Relaxed crystal structures

Hf6MoZn5 (Cmmm), relaxed in r2SCAN:
{"group": "Cmmm", "cell": {"a": 4.662, "b": 13.936, "c": 6.572}, "sites": [["Hf", "4k", 0, 0, 0.2502], ["Hf", "8n", 0, 0.3341, 0.2474], ["Mo", "2b", 0.5, 0, 0], ["Zn", "2c", 0.5, 0, 0.5], ["Zn", "4i", 0, 0.1626, 0], ["Zn", "4j", 0, 0.1687, 0.5]]}

HfTaMo2 (Fm-3m), relaxed in r2SCAN:
{"group": "Fm-3m", "cell": {"a": 6.516}, "sites": [["Hf", "4a", 0, 0, 0], ["Ta", "4b", 0.5, 0.5, 0.5], ["Mo", "8c", 0.25, 0.25, 0.25]]}

MoZn2Ga (P4/mmm), relaxed in r2SCAN:
{"group": "P4/mmm", "cell": {"a": 3.786, "c": 3.997}, "sites": [["Mo", "1a", 0, 0, 0], ["Ga", "1c", 0.5, 0.5, 0], ["Zn", "2e", 0, 0.5, 0.5]]}

Hf5Mo9N5 (P4/mmm), relaxed in r2SCAN:
{"group": "P4/mmm", "cell": {"a": 3.168, "c": 25.708}, "sites": [["Hf", "1c", 0.5, 0.5, 0], ["Hf", "2g", 0, 0, 0.0881], ["Hf", "2h", 0.5, 0.5, 0.1834], ["Mo", "2g", 0, 0, 0.2582], ["Mo", "2h", 0.5, 0.5, 0.3151], ["Mo", "2g", 0, 0, 0.378], ["Mo", "2h", 0.5, 0.5, 0.4385], ["Mo", "1b", 0, 0, 0.5], ["N", "1a", 0, 0, 0], ["N", "2h", 0.5, 0.5, 0.0906], ["N", "2g", 0, 0, 0.1728]]}

HfNb6Mo5 (P4/mmm), relaxed in PBEsol:
{"group": "P4/mmm", "cell": {"a": 3.206, "c": 19.59}, "sites": [["Hf", "1a", 0, 0, 0], ["Nb", "2h", 0.5, 0.5, 0.0962], ["Mo", "2g", 0, 0, 0.1734], ["Nb", "2h", 0.5, 0.5, 0.2564], ["Mo", "2g", 0, 0, 0.3378], ["Nb", "2h", 0.5, 0.5, 0.4186], ["Mo", "1b", 0, 0, 0.5]]}

HfNb5Mo6 (P4/mmm), relaxed in r2SCAN:
{"group": "P4/mmm", "cell": {"a": 3.21, "c": 19.824}, "sites": [["Hf", "1a", 0, 0, 0], ["Nb", "2h", 0.5, 0.5, 0.0974], ["Mo", "2g", 0, 0, 0.1757], ["Nb", "2h", 0.5, 0.5, 0.2568], ["Mo", "2g", 0, 0, 0.3413], ["Mo", "2h", 0.5, 0.5, 0.4171], ["Nb", "1b", 0, 0, 0.5]]}

HfTa6Mo5 (P4/mmm), relaxed in PBEsol:
{"group": "P4/mmm", "cell": {"a": 3.205, "c": 19.666}, "sites": [["Hf", "1a", 0, 0, 0], ["Ta", "2h", 0.5, 0.5, 0.0975], ["Mo", "2g", 0, 0, 0.1739], ["Ta", "2h", 0.5, 0.5, 0.2568], ["Mo", "2g", 0, 0, 0.3381], ["Ta", "2h", 0.5, 0.5, 0.4188], ["Mo", "1b", 0, 0, 0.5]]}

HfNb5Mo6 (P-3m1), relaxed in r2SCAN:
{"group": "P-3m1", "cell": {"a": 4.572, "c": 11.198}, "sites": [["Hf", "1a", 0, 0, 0], ["Mo", "2d", "1/3", "2/3", 0.088], ["Nb", "2d", "1/3", "2/3", 0.8329], ["Mo", "2c", 0, 0, 0.2548], ["Nb", "2d", "1/3", "2/3", 0.3343], ["Mo", "2d", "1/3", "2/3", 0.5825], ["Nb", "1b", 0, 0, 0.5]]}

HfNb5Mo6 (P-3m1), relaxed in PBEsol:
{"group": "P-3m1", "cell": {"a": 4.535, "c": 11.107}, "sites": [["Hf", "1a", 0, 0, 0], ["Mo", "2d", "1/3", "2/3", 0.0875], ["Nb", "2d", "1/3", "2/3", 0.8325], ["Mo", "2c", 0, 0, 0.2545], ["Nb", "2d", "1/3", "2/3", 0.3343], ["Mo", "2d", "1/3", "2/3", 0.5827], ["Nb", "1b", 0, 0, 0.5]]}

HfNb7Mo4 (P-3m1), relaxed in PBEsol:
{"group": "P-3m1", "cell": {"a": 4.554, "c": 11.283}, "sites": [["Hf", "1a", 0, 0, 0], ["Mo", "2d", "1/3", "2/3", 0.0869], ["Nb", "2d", "1/3", "2/3", 0.8382], ["Mo", "2c", 0, 0, 0.2532], ["Nb", "2d", "1/3", "2/3", 0.3261], ["Nb", "2d", "1/3", "2/3", 0.5829], ["Nb", "1b", 0, 0, 0.5]]}

HfNb6Mo5 (P3m1), relaxed in r2SCAN:
{"group": "P3m1", "cell": {"a": 4.584, "c": 11.28}, "sites": [["Hf", "1a", 0, 0, 0], ["Mo", "1b", "1/3", "2/3", 0.0869], ["Nb", "1c", "2/3", "1/3", 0.1646], ["Mo", "1a", 0, 0, 0.253], ["Nb", "1b", "1/3", "2/3", 0.3282], ["Mo", "1c", "2/3", "1/3", 0.4162], ["Nb", "1a", 0, 0, 0.495], ["Nb", "1b", "1/3", "2/3", 0.5816], ["Nb", "1c", "2/3", "1/3", 0.6683], ["Mo", "1a", 0, 0, 0.7442], ["Nb", "1b", "1/3", "2/3", 0.8368], ["Mo", "1c", "2/3", "1/3", 0.9115]]}

HfNb6Mo5 (P-3m1), relaxed in r2SCAN:
{"group": "P-3m1", "cell": {"a": 4.553, "c": 11.44}, "sites": [["Hf", "1a", 0, 0, 0], ["Mo", "2d", "1/3", "2/3", 0.0883], ["Nb", "2d", "1/3", "2/3", 0.8379], ["Mo", "2c", 0, 0, 0.2567], ["Nb", "2d", "1/3", "2/3", 0.3269], ["Nb", "2d", "1/3", "2/3", 0.5798], ["Mo", "1b", 0, 0, 0.5]]}

HfNb5Mo4 (R-3m), relaxed in r2SCAN:
{"group": "R-3m", "cell": {"a": 4.532, "c": 29.098}, "sites": [["Hf", "3a", 0, 0, 0], ["Nb", "6c", 0, 0, 0.1042], ["Mo", "6c", 0, 0, 0.2009], ["Mo", "6c", 0, 0, 0.2967], ["Nb", "6c", 0, 0, 0.3973], ["Nb", "3b", 0, 0, 0.5]]}
